Relaxed structures from a DFT study of NiCp adsorbed on Ni/Si-terminated NiSi(010) (axes b < a < c)

They can include metastable forms and reference structures, such as a clean host or a free molecule. Learned potentials proposed many of the starting structures, and made any amorphous part.

A slab (C5H5Ni41Si40), relaxed in rev-vdW-DF2 with the first 32 atoms held:
91
Lattice="11.2008 0 0 -5.6004 10.3126 0 0 0 22.5" pbc="T T F"
Ni 1.742 0.04 6
Ni 7.342 0.04 6
Si -0.473 0.931 6
Si 5.128 0.931 6
Ni 1.058 2.618 6
Ni 6.659 2.618 6
Si 3.273 3.509 6
Si 8.873 3.509 6
Ni 1.742 5.196 6
Ni 7.343 5.196 6
Si -0.473 6.087 6
Si 5.128 6.087 6
Ni 1.058 7.774 6
Ni 6.659 7.774 6
Si -2.328 8.666 6
Si 3.273 8.666 6
Si 2.328 1.647 7.682
Si 7.928 1.647 7.682
Ni -1.058 2.538 7.682
Ni 4.542 2.538 7.682
Si 0.473 4.225 7.682
Si 6.073 4.225 7.682
Ni -1.742 5.117 7.682
Ni 3.858 5.117 7.682
Si -3.273 6.803 7.682
Si 2.328 6.803 7.682
Ni -1.058 7.695 7.682
Ni 4.542 7.695 7.682
Si 0.473 9.382 7.682
Si 6.073 9.382 7.682
Ni -1.742 10.273 7.682
Ni 3.858 10.273 7.682
Ni 7.36 0.042 9.35
Si -0.457 0.94 9.347
Ni 6.644 2.635 9.347
Si 8.832 3.485 9.31
Ni 1.771 5.195 9.344
Ni 7.326 5.208 9.35
Si -0.408 6.095 9.291
Si -2.354 8.707 9.313
Ni 1.736 0.064 9.37
Si 5.136 0.959 9.352
Ni 1.076 2.646 9.403
Si 3.299 3.519 9.374
Si 5.124 6.093 9.357
Ni 1.097 7.787 9.401
Ni 6.639 7.79 9.355
Si 3.277 8.636 9.381
Ni -1.75 5.119 10.838
Ni -1.044 7.73 10.893
Si 7.948 1.647 11.015
Ni -1.083 2.539 10.979
Si -3.202 6.852 10.961
Si 0.476 9.408 11.036
Si 6.048 9.354 11.041
Ni -1.705 10.308 11.011
Ni 3.869 10.26 11.033
Si 2.361 1.664 11.066
Ni 4.522 2.575 11.109
Si 6.14 4.191 11.078
Si 0.415 4.323 11.059
Ni 3.938 5.102 11.074
Ni 4.519 7.677 11.092
Si 2.163 6.554 11.162
Ni 1.776 0.045 12.539
Ni 0.987 2.684 12.474
Ni 7.561 5.264 12.535
Ni 7.326 0.107 12.582
Si -0.361 0.894 12.639
Ni 6.719 2.632 12.596
Si 5.47 6.098 12.587
Ni 0.946 7.772 12.573
Ni 6.826 7.86 12.564
Si 5.208 0.923 12.693
Si 8.86 3.426 12.682
Si 3.087 3.631 12.688
Si -0.834 6.169 12.683
Si -2.23 8.659 12.704
Si 3.128 8.728 12.675
Ni 1.251 5.205 13.012
Ni 3.387 6.555 13.169
C 3.34 3.931 14.598
C 1.859 4.207 14.823
C 3.979 5.272 14.841
H 1.141 3.415 15.039
H 5.023 5.363 15.138
C 1.675 5.572 15.103
H 3.774 3.095 15.164
C 2.98 6.228 15.151
H 0.763 6.026 15.486
H 3.156 7.182 15.648

A slab (C5H5Ni41Si40), relaxed in rev-vdW-DF2 with the first 32 atoms held:
91
Lattice="11.2008 0 0 -5.6004 10.3126 0 0 0 22.5" pbc="T T F"
Ni 1.742 0.04 6
Ni 7.342 0.04 6
Si -0.473 0.931 6
Si 5.128 0.931 6
Ni 1.058 2.618 6
Ni 6.659 2.618 6
Si 3.273 3.509 6
Si 8.873 3.509 6
Ni 1.742 5.196 6
Ni 7.343 5.196 6
Si -0.473 6.087 6
Si 5.128 6.087 6
Ni 1.058 7.774 6
Ni 6.659 7.774 6
Si -2.328 8.666 6
Si 3.273 8.666 6
Si 2.328 1.647 7.682
Si 7.928 1.647 7.682
Ni -1.058 2.538 7.682
Ni 4.542 2.538 7.682
Si 0.473 4.225 7.682
Si 6.073 4.225 7.682
Ni -1.742 5.117 7.682
Ni 3.858 5.117 7.682
Si -3.273 6.803 7.682
Si 2.328 6.803 7.682
Ni -1.058 7.695 7.682
Ni 4.542 7.695 7.682
Si 0.473 9.382 7.682
Si 6.073 9.382 7.682
Ni -1.742 10.273 7.682
Ni 3.858 10.273 7.682
Si -0.434 0.955 9.32
Si 8.867 3.524 9.339
Ni 1.745 5.196 9.349
Si 5.175 6.102 9.316
Ni 1.035 7.789 9.335
Si 3.245 8.668 9.322
Ni 1.769 0.046 9.358
Ni 7.325 0.051 9.366
Si 5.094 0.922 9.397
Ni 1.074 2.639 9.389
Ni 6.637 2.615 9.357
Si 3.275 3.484 9.369
Ni 7.349 5.201 9.359
Si -0.479 6.103 9.362
Ni 6.686 7.802 9.39
Si -2.302 8.688 9.378
Ni 3.876 5.141 10.94
Ni 3.886 10.285 10.916
Si 7.955 1.674 10.995
Ni -1.072 2.571 11.011
Si 6.041 4.177 11.028
Si 0.462 4.253 11.048
Ni -1.724 5.118 11.047
Si 2.357 6.833 10.975
Ni 4.532 7.692 10.964
Si 0.483 9.359 11.037
Si 6.05 9.428 11.04
Si 2.307 1.571 11.062
Ni 4.498 2.509 11.054
Si -3.252 6.779 11.052
Ni -1.081 7.706 11.079
Ni -1.697 10.247 11.19
Ni 7.506 0.054 12.483
Ni 1.061 2.673 12.546
Ni 1.737 5.317 12.549
Ni 6.598 7.787 12.485
Si -0.511 0.956 12.645
Ni 6.628 2.564 12.575
Ni 7.3 5.194 12.555
Ni 1.13 7.81 12.556
Si 8.756 3.456 12.686
Si 3.295 3.786 12.731
Si 5.157 6.035 12.667
Si -0.383 6.103 12.681
Si -2.47 8.619 12.733
Si 3.288 8.603 12.665
Ni 1.612 0.05 12.768
Si 5.388 0.592 12.95
Ni 3.402 1.688 13.196
C -2.002 9.083 14.548
C -3.28 9.889 14.72
C -0.863 10.103 14.666
C 2.673 0.937 15.04
C 4.086 1.082 15.064
H -4.181 9.421 15.123
H -1.902 8.223 15.228
H -0.004 9.774 15.265
H 1.966 1.665 15.438
H 4.617 1.899 15.553

A slab (C5H5Ni41Si40), relaxed in rev-vdW-DF2 with the first 32 atoms held:
91
Lattice="11.2008 0 0 -5.6004 10.3126 0 0 0 22.5" pbc="T T F"
Ni 1.742 0.04 6
Ni 7.342 0.04 6
Si -0.473 0.931 6
Si 5.128 0.931 6
Ni 1.058 2.618 6
Ni 6.659 2.618 6
Si 3.273 3.509 6
Si 8.873 3.509 6
Ni 1.742 5.196 6
Ni 7.343 5.196 6
Si -0.473 6.087 6
Si 5.128 6.087 6
Ni 1.058 7.774 6
Ni 6.659 7.774 6
Si -2.328 8.666 6
Si 3.273 8.666 6
Si 2.328 1.647 7.682
Si 7.928 1.647 7.682
Ni -1.058 2.538 7.682
Ni 4.542 2.538 7.682
Si 0.473 4.225 7.682
Si 6.073 4.225 7.682
Ni -1.742 5.117 7.682
Ni 3.858 5.117 7.682
Si -3.273 6.803 7.682
Si 2.328 6.803 7.682
Ni -1.058 7.695 7.682
Ni 4.542 7.695 7.682
Si 0.473 9.382 7.682
Si 6.073 9.382 7.682
Ni -1.742 10.273 7.682
Ni 3.858 10.273 7.682
Ni 7.357 0.045 9.349
Si -0.455 0.93 9.34
Ni 6.637 2.633 9.348
Si 8.83 3.494 9.314
Ni 1.774 5.198 9.346
Si -0.417 6.103 9.304
Si -2.342 8.691 9.326
Ni 1.741 0.052 9.351
Si 5.132 0.958 9.354
Ni 1.077 2.632 9.388
Si 3.302 3.52 9.385
Ni 7.319 5.205 9.365
Si 5.103 6.096 9.387
Ni 1.084 7.798 9.376
Ni 6.639 7.783 9.363
Si 3.287 8.65 9.383
Ni -1.737 5.116 10.874
Ni -1.043 7.725 10.945
Si 2.347 1.633 11.05
Si 7.942 1.644 11.01
Ni -1.089 2.52 10.968
Si 0.408 4.263 10.991
Si -3.2 6.85 10.974
Si 0.477 9.408 11.04
Si 6.056 9.376 11.036
Ni -1.712 10.291 11.003
Ni 3.875 10.27 11.031
Ni 4.504 2.555 11.132
Si 6.101 4.179 11.069
Ni 3.902 5.091 11.138
Si 2.306 6.736 11.059
Ni 4.516 7.69 11.119
Ni 0.983 2.666 12.468
Ni 7.523 5.239 12.494
Ni 1.76 0.056 12.565
Ni 7.317 0.117 12.588
Ni 6.721 2.629 12.588
Si 5.449 6.079 12.608
Ni 1.005 7.781 12.556
Ni 6.798 7.857 12.557
Si -0.391 0.895 12.68
Si 5.192 0.909 12.699
Si 8.875 3.438 12.675
Si 3.09 3.528 12.745
Ni 1.518 5.23 12.662
Si -0.622 6.1 12.653
Si -2.264 8.671 12.708
Si 3.171 8.787 12.752
Ni 3.404 6.637 13.253
C 3.446 3.879 14.66
C 2.778 5.228 14.819
H 5.632 3.364 15.003
C 4.85 4.124 15.036
H 1.712 5.32 15.052
H 2.942 3.055 15.19
C 3.761 6.158 15.251
C 5.028 5.442 15.362
H 5.968 5.903 15.664
H 3.553 7.106 15.747

A slab (C5H5Ni41Si40), relaxed in rev-vdW-DF2 with the first 32 atoms held:
91
Lattice="11.2008 0 0 -5.6004 10.3126 0 0 0 22.5" pbc="T T F"
Ni 1.742 0.04 6
Ni 7.342 0.04 6
Si -0.473 0.931 6
Si 5.128 0.931 6
Ni 1.058 2.618 6
Ni 6.659 2.618 6
Si 3.273 3.509 6
Si 8.873 3.509 6
Ni 1.742 5.196 6
Ni 7.343 5.196 6
Si -0.473 6.087 6
Si 5.128 6.087 6
Ni 1.058 7.774 6
Ni 6.659 7.774 6
Si -2.328 8.666 6
Si 3.273 8.666 6
Si 2.328 1.647 7.682
Si 7.928 1.647 7.682
Ni -1.058 2.538 7.682
Ni 4.542 2.538 7.682
Si 0.473 4.225 7.682
Si 6.073 4.225 7.682
Ni -1.742 5.117 7.682
Ni 3.858 5.117 7.682
Si -3.273 6.803 7.682
Si 2.328 6.803 7.682
Ni -1.058 7.695 7.682
Ni 4.542 7.695 7.682
Si 0.473 9.382 7.682
Si 6.073 9.382 7.682
Ni -1.742 10.273 7.682
Ni 3.858 10.273 7.682
Si 5.142 0.953 9.328
Ni 1.047 2.627 9.343
Ni 6.657 2.631 9.347
Si 3.265 3.53 9.348
Si 8.849 3.518 9.331
Ni 1.761 5.211 9.339
Si -0.44 6.085 9.324
Si -2.371 8.676 9.321
Ni 7.36 0.041 9.366
Ni 1.724 0.054 9.382
Si -0.468 0.905 9.373
Ni 7.328 5.216 9.388
Si 5.106 6.104 9.374
Ni 1.08 7.788 9.375
Ni 6.635 7.78 9.35
Si 3.302 8.666 9.388
Ni -1.071 7.697 10.923
Ni 3.838 0.004 10.962
Si 7.951 1.644 11.025
Si 2.305 1.675 11.045
Ni -1.07 2.538 10.989
Ni 4.504 2.553 11.007
Si 0.454 4.231 10.996
Si 6.051 4.2 11.033
Ni -1.716 5.11 10.977
Si -3.239 6.853 11.039
Si 0.399 9.426 10.991
Ni 3.886 5.122 11.098
Si 2.31 6.757 11.061
Ni 4.515 7.666 11.141
Si 6.137 9.282 11.092
Ni 3.888 10.274 11.092
Ni 7.413 5.199 12.463
Ni 0.912 7.809 12.501
Ni 1.77 0.083 12.586
Ni 7.216 0.127 12.557
Ni 6.659 2.638 12.559
Ni 1.065 2.714 12.587
Ni 1.686 5.207 12.579
Si -2.239 8.705 12.643
Si 2.966 8.665 12.596
Si 5.085 0.951 12.704
Si -0.425 1.106 12.747
Si 8.823 3.445 12.69
Si 3.194 3.489 12.694
Si -0.454 6.016 12.667
Si 5.309 6.07 12.699
Ni 6.867 7.758 12.816
Ni 5.005 9.277 13.206
C 5.019 6.275 14.701
C 6.247 7.124 14.793
C 3.906 7.143 14.995
C 5.813 8.47 15.023
H 5.025 5.242 15.068
H 7.212 6.726 15.108
H 2.868 6.819 15.064
C 4.362 8.466 15.146
H -4.737 9.258 15.397
H 3.758 9.291 15.521
